Relaxed structures from a DFT study of interstitial Ta in TaSi2 (P6222)

They can include metastable forms and reference structures, such as a clean host or a free molecule. Learned potentials proposed many of the starting structures, and made any amorphous part.

A periodic cell (Si108Ta55), relaxed in r2SCAN:
163
Lattice="0 0 -13.1139 -7.1649 -12.41 0 -14.3298 0 0" pbc="T T T"
Si -20.355 -11.756 -12.022
Si -10.811 -11.759 -12.021
Si -15.575 -11.746 -12.024
Ta -8.358 -10.353 -12.018
Ta -17.905 -10.339 -12.021
Ta -13.134 -10.333 -12.023
Si -10.692 -8.971 -11.976
Si -15.458 -8.92 -12.018
Si -5.902 -8.935 -12.022
Si -17.97 -7.625 -12.019
Si -13.188 -7.609 -12.023
Si -8.408 -7.628 -12.021
Ta -15.515 -6.204 -12.023
Ta -10.73 -6.21 -11.984
Ta -5.973 -6.209 -12.021
Si -13.066 -4.791 -12.02
Si -8.291 -4.798 -12.012
Si -3.54 -4.79 -12.022
Si -15.6 -3.473 -12.018
Si -6.037 -3.481 -12.017
Si -10.786 -3.416 -11.964
Ta -13.14 -2.062 -12.028
Ta -8.357 -2.063 -12.02
Ta -3.601 -2.067 -12.013
Si -1.142 -0.653 -12.018
Si -10.681 -0.635 -12.024
Si -5.919 -0.65 -12.019
Si -16.752 -5.472 -9.881
Ta -14.342 -4.124 -9.873
Si -11.894 -2.776 -9.893
Ta -19.102 -12.406 -9.836
Ta -14.33 -12.402 -9.836
Si -16.714 -11.089 -9.833
Si -11.947 -11.102 -9.838
Si -7.161 -11.105 -9.839
Si -19.098 -9.588 -9.838
Si -14.325 -9.574 -9.839
Si -9.542 -9.598 -9.835
Ta -16.711 -8.267 -9.834
Ta -11.944 -8.265 -9.834
Ta -7.154 -8.289 -9.844
Si -14.325 -6.953 -9.834
Si -9.537 -6.973 -9.839
Si -4.778 -6.969 -9.836
Si -7.159 -5.452 -9.839
Si -11.945 -5.438 -9.837
Ta -9.545 -4.138 -9.829
Ta -4.786 -4.142 -9.838
Si -7.168 -2.823 -9.835
Si -2.401 -2.823 -9.836
Si -14.339 -1.306 -9.844
Si -9.539 -1.295 -9.833
Si -4.786 -1.306 -9.835
Ta -2.39 -0.004 -9.835
Si -15.683 -4.811 -7.767
Si -12.974 -3.359 -7.848
Si -17.845 -11.756 -7.653
Si -8.297 -11.772 -7.656
Si -13.078 -11.749 -7.652
Ta -20.29 -10.351 -7.656
Ta -10.739 -10.36 -7.661
Si -8.395 -8.972 -7.68
Si -17.96 -8.934 -7.657
Si -13.184 -8.93 -7.661
Si -10.671 -7.659 -7.688
Si -5.898 -7.632 -7.658
Ta -8.35 -6.216 -7.663
Ta -3.583 -6.203 -7.654
Si -10.788 -4.816 -7.657
Si -6.037 -4.793 -7.652
Si -8.292 -3.479 -7.657
Si -3.555 -3.47 -7.657
Ta -15.531 -2.086 -7.651
Si -3.645 -0.656 -7.66
Ta -15.516 -10.335 -7.647
Si -15.448 -7.616 -7.65
Ta -13.111 -6.184 -7.649
Ta -10.738 -2.071 -7.647
Ta -5.982 -2.063 -7.649
Si -13.201 -0.649 -7.65
Si -8.41 -0.65 -7.646
Si -13.961 -4.357 -6.083
Si -20.346 -11.763 -5.466
Si -15.581 -11.751 -5.465
Si -10.813 -11.761 -5.473
Ta -8.336 -10.37 -5.477
Ta -17.898 -10.344 -5.47
Ta -13.133 -10.325 -5.47
Si -10.643 -8.956 -5.489
Si -15.458 -8.921 -5.459
Si -5.872 -8.948 -5.469
Si -8.273 -7.696 -5.545
Si -17.961 -7.62 -5.465
Si -13.173 -7.636 -5.491
Ta -10.517 -6.296 -5.54
Ta -15.581 -6.195 -5.458
Ta -5.953 -6.211 -5.467
Si -8.268 -4.795 -5.47
Si -3.602 -4.811 -5.466
Si -10.794 -3.536 -5.494
Si -6.04 -3.476 -5.465
Ta -13.14 -2.07 -5.465
Ta -8.373 -2.076 -5.467
Ta -3.664 -2.052 -5.476
Si -10.684 -0.661 -5.463
Si -5.948 -0.639 -5.468
Si -1.14 -0.642 -5.473
Si -15.872 -3.362 -5.332
Ta -12.577 -5.235 -4.373
Si -9.307 -7.153 -3.41
Ta -14.339 -12.399 -3.273
Ta -9.567 -12.397 -3.276
Si -16.716 -11.096 -3.278
Si -11.948 -11.091 -3.278
Si -7.155 -11.106 -3.278
Si -9.53 -9.661 -3.277
Si -19.074 -9.607 -3.275
Si -14.327 -9.575 -3.284
Ta -16.704 -8.263 -3.273
Ta -11.904 -8.318 -3.285
Ta -7.11 -8.336 -3.267
Si -14.356 -6.953 -3.252
Si -4.779 -6.972 -3.269
Si -16.764 -5.423 -3.254
Si -7.151 -5.446 -3.27
Ta -9.552 -4.142 -3.278
Ta -4.812 -4.131 -3.265
Si -7.179 -2.818 -3.277
Si -14.349 -1.284 -3.273
Si -9.56 -1.31 -3.28
Si -4.813 -1.286 -3.274
Ta -11.941 -0.016 -3.276
Ta -14.524 -3.983 -3.203
Si -11.995 -2.843 -3.249
Si -2.529 -2.739 -3.198
Si -11.125 -5.995 -2.662
Si -8.297 -11.762 -1.091
Si -17.852 -11.745 -1.097
Si -13.086 -11.748 -1.086
Ta -20.29 -10.349 -1.094
Ta -15.522 -10.332 -1.096
Ta -10.746 -10.341 -1.089
Si -8.392 -8.951 -1.085
Si -17.965 -8.928 -1.091
Si -13.202 -8.913 -1.093
Si -15.471 -7.609 -1.082
Si -5.91 -7.622 -1.083
Ta -13.129 -6.173 -1.094
Ta -8.37 -6.221 -1.091
Ta -3.602 -6.207 -1.082
Si -15.627 -4.798 -1.054
Si -6.046 -4.798 -1.087
Si -13.107 -3.478 -1.085
Si -8.291 -3.484 -1.093
Si -3.572 -3.484 -1.063
Ta -10.754 -2.062 -1.095
Ta -5.984 -2.064 -1.087
Ta -1.207 -2.066 -1.08
Si -3.66 -0.651 -1.085
Si -13.197 -0.648 -1.086
Si -8.423 -0.649 -1.091
Si -10.654 -7.714 -0.977
Si -10.752 -4.643 -0.895

A periodic cell (Si108Ta55), relaxed in r2SCAN:
163
Lattice="0 0 -13.1139 -7.1649 -12.41 0 -14.3298 0 0" pbc="T T T"
Si -20.356 -11.759 -12.019
Si -15.583 -11.756 -12.016
Si -10.811 -11.777 -12.004
Ta -13.138 -10.351 -12.016
Ta -8.359 -10.357 -12.021
Ta -17.908 -10.342 -12.017
Si -15.469 -8.933 -12.009
Si -10.688 -8.94 -11.99
Si -5.9 -8.934 -12.013
Si -17.97 -7.623 -12.018
Si -13.211 -7.636 -11.975
Si -8.419 -7.618 -11.991
Ta -15.527 -6.206 -12.007
Ta -10.752 -6.207 -12.002
Ta -5.97 -6.207 -12.022
Si -13.072 -4.768 -11.989
Si -8.295 -4.783 -12.004
Si -3.519 -4.794 -12.017
Si -15.586 -3.483 -12.018
Si -10.809 -3.473 -12.008
Si -6.027 -3.48 -12.018
Ta -13.131 -2.064 -12.026
Ta -8.36 -2.067 -12.011
Ta -3.586 -2.075 -12.016
Si -5.915 -0.663 -12.017
Si -1.138 -0.675 -12.009
Si -10.684 -0.648 -12.012
Si -9.56 -9.597 -9.867
Si -9.541 -6.958 -9.867
Ta -19.105 -12.406 -9.833
Si -16.718 -11.103 -9.832
Si -11.955 -11.115 -9.842
Si -7.16 -11.107 -9.843
Si -19.1 -9.586 -9.837
Si -14.341 -9.601 -9.838
Ta -16.723 -8.28 -9.832
Ta -11.948 -8.288 -9.832
Ta -7.154 -8.275 -9.838
Si -14.342 -6.967 -9.838
Si -4.765 -6.956 -9.848
Si -16.725 -5.446 -9.835
Si -11.944 -5.433 -9.842
Si -7.148 -5.436 -9.848
Ta -14.335 -4.134 -9.828
Ta -9.549 -4.128 -9.834
Ta -4.775 -4.133 -9.838
Si -11.941 -2.811 -9.84
Si -7.163 -2.824 -9.83
Si -2.391 -2.831 -9.837
Si -14.322 -1.311 -9.843
Si -9.555 -1.309 -9.827
Si -4.78 -1.316 -9.833
Ta -7.169 -0.006 -9.833
Ta -2.388 -0.005 -9.832
Si -13.075 -11.765 -7.652
Si -8.289 -11.764 -7.656
Ta -10.736 -10.373 -7.696
Ta -20.299 -10.343 -7.66
Si -8.438 -8.988 -7.722
Si -17.963 -8.937 -7.652
Si -13.246 -8.925 -7.675
Si -15.476 -7.612 -7.652
Si -10.655 -7.579 -7.747
Si -5.865 -7.619 -7.683
Ta -17.911 -6.206 -7.654
Ta -13.146 -6.209 -7.69
Ta -8.365 -6.178 -7.707
Si -15.599 -4.794 -7.663
Si -10.828 -4.765 -7.678
Si -6.036 -4.784 -7.657
Si -13.077 -3.463 -7.67
Si -3.532 -3.479 -7.654
Ta -1.196 -2.064 -7.663
Si -13.194 -0.649 -7.659
Si -17.851 -11.755 -7.649
Ta -15.527 -10.344 -7.647
Si -8.301 -3.474 -7.646
Ta -10.754 -2.063 -7.644
Ta -5.972 -2.068 -7.645
Si -8.418 -0.658 -7.648
Si -3.643 -0.665 -7.649
Si -11.196 -8.861 -5.773
Si -7.921 -7.677 -5.765
Ta -10.748 -6.229 -5.582
Si -13.169 -4.759 -5.565
Si -20.339 -11.761 -5.483
Si -15.579 -11.76 -5.46
Si -10.805 -11.745 -5.47
Ta -13.192 -10.365 -5.466
Ta -17.89 -10.34 -5.46
Ta -8.326 -10.344 -5.487
Si -15.486 -8.925 -5.465
Si -17.947 -7.612 -5.466
Ta -15.558 -6.201 -5.471
Ta -5.921 -6.183 -5.467
Si -8.308 -4.803 -5.474
Si -3.535 -4.785 -5.467
Si -15.614 -3.472 -5.505
Si -10.829 -3.511 -5.452
Si -6.034 -3.475 -5.465
Ta -8.361 -2.07 -5.462
Ta -3.601 -2.068 -5.468
Ta -13.137 -2.049 -5.486
Si -5.92 -0.659 -5.461
Si -1.139 -0.651 -5.477
Si -10.677 -0.65 -5.468
Si -5.824 -8.968 -5.448
Si -13.244 -7.508 -5.43
Si -9.551 -8.265 -4.383
Ta -14.327 -12.408 -3.268
Si -16.71 -11.096 -3.272
Si -11.938 -11.084 -3.268
Si -7.095 -11.144 -3.296
Si -19.084 -9.591 -3.26
Si -14.332 -9.568 -3.266
Ta -16.713 -8.267 -3.272
Ta -11.942 -8.27 -3.251
Ta -7.14 -8.3 -3.261
Si -4.773 -6.962 -3.268
Si -7.16 -5.459 -3.269
Si -16.738 -5.448 -3.273
Ta -12.075 -5.411 -3.307
Ta -14.411 -4.084 -3.319
Ta -4.78 -4.124 -3.273
Si -7.158 -2.822 -3.272
Si -2.41 -2.82 -3.277
Si -11.945 -2.741 -3.276
Si -14.328 -1.319 -3.283
Si -9.545 -1.3 -3.269
Si -4.782 -1.309 -3.274
Ta -11.929 -0.014 -3.277
Ta -2.385 -0.044 -3.275
Si -14.34 -6.93 -3.228
Ta -9.531 -4.067 -3.242
Si -9.277 -9.973 -2.99
Si -9.845 -6.558 -2.981
Si -17.849 -11.752 -1.087
Si -13.082 -11.76 -1.087
Si -8.28 -11.796 -1.063
Ta -20.297 -10.342 -1.085
Ta -15.524 -10.343 -1.087
Si -17.965 -8.932 -1.084
Si -13.214 -8.922 -1.067
Si -15.479 -7.624 -1.072
Si -5.893 -7.627 -1.085
Ta -3.586 -6.207 -1.084
Si -15.595 -4.794 -1.077
Si -6.013 -4.788 -1.089
Si -13.079 -3.514 -1.113
Si -8.28 -3.484 -1.063
Si -3.525 -3.48 -1.085
Ta -15.512 -2.078 -1.089
Ta -10.754 -2.052 -1.071
Ta -5.967 -2.069 -1.091
Si -13.186 -0.653 -1.087
Si -8.415 -0.657 -1.086
Si -3.646 -0.659 -1.084
Ta -10.767 -10.354 -1.032
Si -8.368 -8.891 -1.027
Si -10.745 -7.644 -1.016
Ta -13.173 -6.226 -0.969
Ta -8.303 -6.213 -1.038
Si -10.794 -4.774 -1.042

A periodic cell (Si108Ta55), relaxed in r2SCAN:
163
Lattice="0 0 -13.1139 -7.1649 -12.41 0 -14.3298 0 0" pbc="T T T"
Ta -13.099 -10.349 -12.052
Si -15.491 -8.905 -12.079
Si -13.168 -7.656 -12.071
Ta -15.563 -6.21 -12.058
Si -20.367 -11.755 -12.033
Si -15.602 -11.789 -12.042
Si -10.794 -11.759 -12.018
Ta -17.919 -10.344 -12.048
Ta -8.362 -10.34 -12.025
Si -10.681 -8.924 -12.012
Si -5.932 -8.931 -12.044
Si -17.999 -7.628 -12.042
Si -8.425 -7.615 -12.027
Ta -10.749 -6.2 -12.02
Ta -5.987 -6.205 -12.027
Si -8.305 -4.791 -12.018
Si -3.534 -4.788 -12.007
Si -13.058 -4.749 -12.038
Si -15.598 -3.481 -12.018
Si -10.8 -3.476 -12.02
Si -6.033 -3.48 -12.016
Ta -13.132 -2.064 -12.024
Ta -8.363 -2.074 -12.024
Ta -3.583 -2.065 -12.013
Si -10.696 -0.658 -12.029
Si -5.903 -0.662 -12.02
Si -1.133 -0.652 -12.024
Si -14.525 -9.921 -10.075
Si -14.043 -6.577 -10.114
Si -19.155 -9.621 -9.902
Ta -16.753 -8.317 -9.909
Ta -7.184 -8.283 -9.851
Si -4.8 -6.969 -9.864
Si -16.775 -11.123 -9.846
Si -11.93 -11.107 -9.839
Si -7.179 -11.106 -9.844
Si -9.565 -9.584 -9.843
Ta -11.96 -8.265 -9.838
Si -9.556 -6.963 -9.845
Si -16.726 -5.482 -9.829
Si -7.176 -5.45 -9.844
Si -11.887 -5.401 -9.799
Ta -14.337 -4.084 -9.828
Ta -9.554 -4.131 -9.831
Ta -4.786 -4.139 -9.831
Si -11.941 -2.806 -9.832
Si -7.169 -2.833 -9.834
Si -2.395 -2.827 -9.835
Si -14.33 -1.306 -9.843
Si -9.565 -1.335 -9.845
Si -4.768 -1.324 -9.828
Ta -11.948 -0.007 -9.845
Ta -7.166 -0.05 -9.837
Ta -2.386 -0.017 -9.839
Si -14.523 -8.182 -8.645
Si -18.134 -8.982 -7.798
Si -17.832 -11.767 -7.659
Si -8.298 -11.758 -7.651
Ta -15.451 -10.473 -7.67
Ta -5.985 -10.333 -7.663
Si -8.409 -8.932 -7.653
Si -10.64 -7.598 -7.655
Si -5.968 -7.594 -7.668
Ta -8.366 -6.201 -7.65
Ta -3.72 -6.111 -7.666
Ta -1.194 -2.052 -7.66
Si -13.191 -0.656 -7.657
Si -8.407 -0.705 -7.656
Si -13.047 -11.788 -7.644
Ta -10.699 -10.37 -7.641
Ta -13.145 -6.22 -7.6
Si -15.601 -4.885 -7.635
Si -10.799 -4.782 -7.625
Si -6.066 -4.762 -7.648
Si -13.09 -3.471 -7.639
Si -8.308 -3.479 -7.648
Si -3.514 -3.452 -7.64
Ta -10.752 -2.071 -7.645
Ta -5.97 -2.073 -7.645
Si -3.627 -0.67 -7.649
Si -12.791 -8.944 -7.398
Ta -16.159 -7.822 -6.89
Si -15.571 -11.845 -5.469
Si -10.776 -11.776 -5.455
Si -20.342 -11.743 -5.468
Ta -17.882 -10.309 -5.496
Ta -8.341 -10.335 -5.464
Si -5.915 -8.929 -5.474
Si -8.409 -7.609 -5.461
Ta -10.732 -6.202 -5.453
Ta -5.989 -6.193 -5.463
Si -8.313 -4.793 -5.461
Si -10.79 -3.467 -5.451
Si -6.03 -3.471 -5.451
Si -15.588 -3.401 -5.469
Ta -13.118 -2.051 -5.461
Ta -8.367 -2.09 -5.451
Ta -3.578 -2.051 -5.453
Si -10.695 -0.649 -5.462
Si -1.119 -0.642 -5.465
Ta -13.076 -10.408 -5.404
Si -10.646 -8.926 -5.439
Si -13.243 -7.61 -5.419
Si -18.124 -7.54 -5.368
Si -13.018 -4.761 -5.449
Si -3.519 -4.732 -5.434
Si -5.9 -0.69 -5.448
Si -15.371 -9.377 -5.228
Ta -15.412 -5.975 -5.248
Ta -19.096 -12.399 -3.282
Si -16.705 -11.106 -3.275
Si -7.156 -11.096 -3.279
Si -19.093 -9.573 -3.293
Si -9.533 -9.595 -3.267
Ta -16.694 -8.25 -3.31
Ta -11.921 -8.293 -3.273
Ta -7.155 -8.273 -3.282
Si -9.544 -6.965 -3.27
Si -11.923 -5.45 -3.258
Si -7.17 -5.436 -3.268
Ta -14.338 -4.142 -3.281
Ta -9.554 -4.136 -3.271
Ta -4.792 -4.11 -3.257
Si -11.935 -2.826 -3.279
Si -7.168 -2.825 -3.269
Si -2.389 -2.798 -3.264
Si -14.325 -1.3 -3.278
Si -9.555 -1.316 -3.272
Si -4.766 -1.32 -3.266
Ta -7.153 -0.023 -3.266
Ta -2.372 -0.002 -3.269
Si -11.903 -11.132 -3.247
Si -14.247 -9.621 -3.182
Si -14.304 -6.977 -3.223
Si -4.803 -6.922 -3.236
Si -16.77 -5.409 -3.216
Si -17.855 -11.761 -1.103
Si -13.067 -11.776 -1.089
Si -8.288 -11.752 -1.091
Ta -15.522 -10.353 -1.089
Ta -20.288 -10.338 -1.105
Ta -10.737 -10.341 -1.082
Si -17.965 -8.925 -1.117
Si -13.166 -8.93 -1.087
Si -8.412 -8.927 -1.095
Si -15.469 -7.617 -1.116
Si -10.678 -7.616 -1.091
Si -5.918 -7.621 -1.089
Ta -13.127 -6.199 -1.077
Ta -8.362 -6.202 -1.086
Ta -3.587 -6.198 -1.076
Si -15.576 -4.773 -1.087
Si -10.801 -4.79 -1.087
Si -6.037 -4.788 -1.083
Si -13.08 -3.465 -1.097
Si -8.301 -3.483 -1.088
Si -3.523 -3.472 -1.079
Ta -10.749 -2.071 -1.094
Ta -5.969 -2.071 -1.088
Ta -1.189 -2.059 -1.085
Si -13.188 -0.655 -1.101
Si -8.419 -0.668 -1.098
Si -3.63 -0.658 -1.084

A periodic cell (Si108Ta55), relaxed in r2SCAN:
163
Lattice="0 0 -13.1139 -7.1649 -12.41 0 -14.3298 0 0" pbc="T T T"
Si -15.586 -11.76 -12.019
Si -20.361 -11.748 -12.012
Si -10.803 -11.748 -12.024
Ta -13.138 -10.35 -12.016
Ta -17.913 -10.344 -12.013
Ta -8.36 -10.342 -12.02
Si -15.476 -8.943 -12.011
Si -10.686 -8.922 -12.026
Si -5.911 -8.934 -12.011
Si -13.214 -7.651 -11.99
Si -17.973 -7.625 -12.016
Si -8.42 -7.628 -12.014
Ta -15.532 -6.213 -12.012
Ta -10.741 -6.212 -12.009
Ta -5.965 -6.209 -12.016
Si -13.095 -4.755 -12.016
Si -8.289 -4.795 -12.011
Si -3.514 -4.796 -12.016
Si -15.595 -3.481 -12.018
Si -10.822 -3.482 -12.011
Si -5.998 -3.494 -12.047
Ta -13.141 -2.06 -12.02
Ta -8.369 -2.067 -12.03
Ta -3.579 -2.066 -12.024
Si -1.136 -0.653 -12.021
Si -10.693 -0.645 -12.008
Si -5.902 -0.648 -12.03
Si -12.058 -5.529 -9.957
Si -7.048 -2.74 -9.964
Ta -9.55 -4.129 -9.86
Ta -14.325 -12.405 -9.839
Ta -9.548 -12.399 -9.841
Si -16.721 -11.107 -9.832
Si -11.937 -11.093 -9.837
Si -7.164 -11.093 -9.834
Si -19.11 -9.592 -9.83
Si -14.335 -9.602 -9.829
Si -9.553 -9.584 -9.845
Ta -16.729 -8.294 -9.831
Ta -11.948 -8.295 -9.841
Ta -7.162 -8.267 -9.833
Si -14.363 -6.993 -9.84
Si -9.548 -6.954 -9.836
Si -4.771 -6.971 -9.833
Si -16.726 -5.455 -9.834
Si -7.152 -5.453 -9.84
Ta -14.349 -4.133 -9.84
Ta -4.766 -4.133 -9.844
Si -11.953 -2.812 -9.839
Si -2.39 -2.823 -9.838
Si -14.337 -1.303 -9.84
Si -9.558 -1.321 -9.827
Si -4.75 -1.285 -9.843
Ta -11.943 -0.005 -9.828
Si -11.096 -4.879 -7.942
Si -8.003 -3.389 -7.935
Si -13.072 -11.75 -7.653
Si -8.304 -11.742 -7.654
Ta -10.745 -10.339 -7.655
Si -13.201 -8.934 -7.65
Si -8.411 -8.927 -7.661
Si -10.679 -7.65 -7.693
Ta -13.189 -6.221 -7.68
Si -15.603 -4.802 -7.66
Si -3.515 -3.482 -7.653
Si -13.141 -3.45 -7.654
Ta -5.917 -2.058 -7.654
Ta -1.203 -2.063 -7.652
Si -8.423 -0.646 -7.65
Si -17.858 -11.756 -7.646
Ta -15.525 -10.356 -7.646
Ta -5.976 -10.339 -7.646
Si -17.975 -8.941 -7.648
Si -15.486 -7.639 -7.646
Si -5.904 -7.625 -7.647
Ta -17.905 -6.215 -7.645
Ta -8.35 -6.169 -7.642
Si -5.962 -4.825 -7.645
Ta -10.772 -2.086 -7.632
Si -13.207 -0.64 -7.65
Si -3.619 -0.643 -7.649
Si -9.573 -4.083 -6.536
Ta -10.718 -6.182 -5.607
Si -15.578 -11.76 -5.459
Si -20.364 -11.743 -5.459
Si -10.805 -11.743 -5.467
Ta -17.911 -10.351 -5.458
Ta -13.144 -10.342 -5.47
Ta -8.358 -10.335 -5.465
Si -15.469 -8.94 -5.462
Si -10.679 -8.927 -5.487
Si -5.904 -8.934 -5.457
Si -17.95 -7.637 -5.464
Si -13.174 -7.582 -5.462
Si -8.415 -7.639 -5.473
Ta -15.554 -6.221 -5.47
Ta -5.919 -6.22 -5.453
Si -13.21 -4.818 -5.511
Si -3.519 -4.796 -5.457
Si -15.608 -3.48 -5.48
Si -5.967 -3.46 -5.467
Ta -8.334 -2.091 -5.481
Ta -3.581 -2.061 -5.466
Ta -13.181 -2.04 -5.468
Si -10.687 -0.651 -5.458
Si -5.907 -0.65 -5.465
Si -1.164 -0.64 -5.467
Si -8.027 -4.928 -5.189
Si -11.181 -3.49 -5.121
Ta -19.115 -12.398 -3.269
Ta -9.562 -12.39 -3.275
Si -16.718 -11.106 -3.273
Si -11.945 -11.096 -3.279
Si -7.171 -11.084 -3.274
Si -19.103 -9.591 -3.272
Si -14.339 -9.592 -3.277
Si -9.544 -9.578 -3.276
Ta -16.711 -8.283 -3.271
Ta -11.941 -8.336 -3.284
Ta -7.164 -8.274 -3.27
Si -14.319 -6.957 -3.253
Si -4.75 -6.987 -3.266
Si -9.579 -6.937 -3.294
Ta -11.958 -5.588 -3.273
Si -16.72 -5.458 -3.272
Ta -14.374 -4.116 -3.294
Ta -4.767 -4.14 -3.265
Si -7.158 -2.825 -3.268
Si -2.394 -2.821 -3.276
Si -14.363 -1.276 -3.273
Si -9.556 -1.327 -3.277
Si -4.771 -1.306 -3.276
Ta -7.167 -0.006 -3.278
Ta -9.527 -4.134 -3.219
Si -7.048 -5.53 -3.143
Si -12.075 -2.725 -3.131
Si -17.852 -11.757 -1.085
Si -13.081 -11.752 -1.094
Si -8.31 -11.748 -1.089
Ta -15.528 -10.349 -1.091
Ta -10.745 -10.336 -1.092
Ta -5.974 -10.338 -1.09
Si -17.971 -8.937 -1.085
Si -13.209 -8.938 -1.074
Si -8.422 -8.922 -1.086
Si -15.477 -7.632 -1.08
Si -10.725 -7.575 -1.099
Si -5.904 -7.632 -1.076
Ta -17.91 -6.21 -1.083
Ta -8.35 -6.214 -1.065
Si -15.593 -4.796 -1.082
Si -5.994 -4.783 -1.058
Si -13.106 -3.519 -1.073
Si -8.285 -3.491 -1.064
Si -3.515 -3.482 -1.088
Ta -10.749 -2.052 -1.06
Ta -5.962 -2.068 -1.092
Ta -1.198 -2.067 -1.085
Si -8.416 -0.653 -1.094
Si -3.639 -0.652 -1.092
Si -13.209 -0.637 -1.078
Ta -13.189 -6.22 -0.978
Si -10.788 -4.78 -1.047

A periodic cell (Si108Ta55), relaxed in r2SCAN:
163
Lattice="0 0 -13.1139 -7.1649 -12.41 0 -14.3298 0 0" pbc="T T T"
Si -15.595 -11.753 -12.006
Si -10.833 -11.76 -12.024
Si -20.371 -11.749 -12.009
Ta -17.914 -10.333 -12.004
Ta -13.157 -10.345 -12.011
Ta -8.368 -10.342 -12.032
Si -15.474 -8.928 -11.998
Si -10.734 -8.908 -12.047
Si -5.914 -8.918 -12.012
Si -17.954 -7.622 -12.04
Si -13.226 -7.629 -11.968
Si -8.446 -7.622 -12.011
Ta -15.535 -6.196 -12.003
Ta -10.77 -6.202 -11.981
Ta -5.994 -6.197 -12.03
Si -13.08 -4.754 -11.977
Si -8.316 -4.788 -12
Si -3.524 -4.774 -12.023
Si -15.594 -3.466 -12.015
Si -10.825 -3.467 -11.998
Si -6.047 -3.481 -12.014
Ta -8.378 -2.067 -12.003
Ta -3.598 -2.062 -12.015
Ta -13.143 -2.049 -12.016
Si -5.932 -0.659 -12.014
Si -10.703 -0.645 -11.999
Si -1.146 -0.646 -12.018
Si -9.69 -9.67 -9.97
Si -4.671 -6.867 -9.963
Ta -7.174 -8.269 -9.858
Ta -19.121 -12.388 -9.821
Si -16.726 -11.098 -9.82
Si -11.984 -11.124 -9.834
Si -7.178 -11.084 -9.832
Si -19.112 -9.578 -9.83
Si -14.346 -9.587 -9.819
Ta -16.725 -8.266 -9.829
Ta -11.967 -8.284 -9.835
Si -14.347 -6.953 -9.826
Si -9.572 -6.955 -9.831
Si -16.708 -5.411 -9.833
Si -11.961 -5.422 -9.825
Si -7.178 -5.449 -9.831
Ta -14.343 -4.105 -9.825
Ta -9.563 -4.128 -9.825
Ta -4.785 -4.12 -9.835
Si -11.953 -2.794 -9.826
Si -7.179 -2.826 -9.825
Si -2.401 -2.807 -9.833
Si -14.341 -1.296 -9.836
Si -9.572 -1.309 -9.817
Si -4.797 -1.317 -9.829
Ta -7.186 -0.01 -9.827
Ta -2.409 -0.006 -9.838
Si -8.705 -9.058 -7.944
Si -5.645 -7.484 -7.937
Ta -10.814 -10.351 -7.65
Si -10.758 -7.604 -7.676
Ta -13.159 -6.195 -7.667
Si -10.844 -4.75 -7.671
Si -13.088 -3.452 -7.652
Si -17.857 -11.75 -7.635
Si -13.116 -11.764 -7.638
Si -8.319 -11.759 -7.645
Ta -15.527 -10.345 -7.634
Ta -5.984 -10.297 -7.627
Si -17.926 -8.944 -7.636
Si -13.221 -8.921 -7.641
Si -15.465 -7.611 -7.643
Ta -17.873 -6.186 -7.646
Ta -8.378 -6.235 -7.636
Si -15.579 -4.773 -7.648
Si -6.049 -4.774 -7.644
Si -8.319 -3.481 -7.641
Si -3.536 -3.47 -7.648
Ta -10.767 -2.05 -7.631
Ta -5.988 -2.072 -7.64
Ta -1.206 -2.048 -7.649
Si -8.433 -0.662 -7.639
Si -3.663 -0.656 -7.648
Si -13.208 -0.631 -7.647
Si -7.18 -8.263 -6.55
Ta -10.782 -6.192 -5.568
Si -20.376 -11.753 -5.455
Si -15.57 -11.765 -5.453
Si -10.834 -11.754 -5.462
Ta -13.167 -10.34 -5.458
Ta -8.379 -10.303 -5.471
Si -15.468 -8.918 -5.45
Si -10.765 -8.941 -5.481
Si -17.923 -7.585 -5.458
Ta -15.545 -6.194 -5.462
Ta -5.977 -6.232 -5.472
Si -13.149 -4.752 -5.515
Si -8.323 -4.778 -5.462
Si -3.536 -4.779 -5.459
Si -15.612 -3.461 -5.484
Si -6.046 -3.481 -5.455
Ta -8.377 -2.074 -5.454
Ta -3.606 -2.06 -5.463
Ta -13.15 -2.032 -5.468
Si -5.933 -0.66 -5.452
Si -1.159 -0.639 -5.457
Ta -17.87 -10.339 -5.446
Si -13.192 -7.557 -5.445
Si -10.839 -3.491 -5.432
Si -10.693 -0.645 -5.449
Si -5.644 -9.044 -5.165
Si -8.718 -7.505 -5.154
Ta -9.57 -12.385 -3.277
Si -16.704 -11.117 -3.259
Si -11.961 -11.092 -3.268
Si -7.181 -11.079 -3.267
Si -14.349 -9.578 -3.263
Si -9.569 -9.579 -3.263
Ta -16.717 -8.264 -3.257
Ta -11.964 -8.314 -3.256
Si -4.782 -6.949 -3.263
Ta -12.016 -5.519 -3.264
Si -7.173 -5.456 -3.266
Si -16.732 -5.437 -3.269
Ta -14.39 -4.091 -3.304
Ta -4.793 -4.135 -3.274
Si -11.963 -2.784 -3.268
Si -7.181 -2.827 -3.263
Si -2.411 -2.809 -3.275
Si -14.348 -1.29 -3.272
Si -9.563 -1.312 -3.261
Si -4.79 -1.309 -3.272
Ta -11.95 -0.005 -3.26
Ta -7.173 -0.001 -3.26
Ta -7.173 -8.266 -3.241
Si -14.334 -6.936 -3.238
Ta -9.552 -4.112 -3.225
Si -19.002 -9.658 -3.133
Si -9.707 -6.842 -3.139
Si -17.858 -11.755 -1.068
Si -13.091 -11.753 -1.079
Si -8.323 -11.753 -1.089
Ta -15.537 -10.341 -1.075
Ta -10.762 -10.337 -1.081
Ta -5.995 -10.332 -1.067
Si -17.956 -8.911 -1.05
Si -13.227 -8.921 -1.06
Si -8.436 -8.917 -1.08
Si -15.481 -7.618 -1.07
Si -10.761 -7.58 -1.051
Si -5.915 -7.616 -1.08
Ta -8.344 -6.205 -1.058
Ta -3.591 -6.197 -1.084
Si -15.599 -4.78 -1.074
Si -6.033 -4.781 -1.086
Si -13.088 -3.498 -1.101
Si -8.302 -3.485 -1.056
Si -3.538 -3.47 -1.089
Ta -5.98 -2.065 -1.085
Ta -1.207 -2.059 -1.088
Ta -10.769 -2.047 -1.068
Si -8.426 -0.656 -1.076
Si -3.652 -0.653 -1.092
Si -13.217 -0.636 -1.081
Ta -13.198 -6.209 -0.956
Si -10.803 -4.774 -1.029
